Relaxed surfaces of C3Zr6S6In2 (R-3)

Miller indices refer to the conventional cell with roughly a = 6.0 Å, c = 31.0 Å. A slab's termination, or an adsorbate's site, needn't be the most stable one. Unless it was free, the lattice is the bulk crystal's, which may come from another functional.

A (0001) slab with H added as an adsorbate (3 C, 1 H, 2 In, 6 S and 6 Zr atoms), relaxed in r2SCAN with the first 10 atoms held:
18
Lattice="6.0242 0 0 -3.0121 5.2171 0 0 0 24.7399" pbc="T T F"
In 0 0 6.297
S 4.005 0 8.204
S 1.009 1.748 8.204
S -2.003 3.469 8.204
Zr 2.007 0 9.822
Zr -1.003 1.738 9.822
Zr 2.009 3.479 9.822
C 0 0 11.12
C 3.012 1.739 11.12
C 0 3.478 11.12
Zr 1.05 1.721 12.346
Zr 3.996 3.511 12.375
Zr 0.994 5.177 12.362
S 2.02 0.017 14.031
S 1.978 3.469 14.027
S 4.92 1.779 14.278
H 0.128 2.381 14.429
In 3.178 4.854 16.032

A (0001) slab (3 C, 2 In, 6 S and 6 Zr atoms), relaxed in r2SCAN with the first 10 atoms held:
17
Lattice="6.0242 0 0 -3.0121 5.2171 0 0 0 24.7399" pbc="T T F"
In 0 0 6.297
S 4.005 0 8.204
S 1.009 1.748 8.204
S -2.003 3.469 8.204
Zr 2.007 0 9.822
Zr -1.003 1.738 9.822
Zr 2.009 3.479 9.822
C 0 0 11.12
C 3.012 1.739 11.12
C 0 3.478 11.12
Zr 4.018 0 12.417
Zr 1.003 1.738 12.417
Zr -2.009 3.479 12.417
S 2.018 0 14.036
S -1.009 1.748 14.035
S 2.003 3.469 14.035
In 0 0 15.945
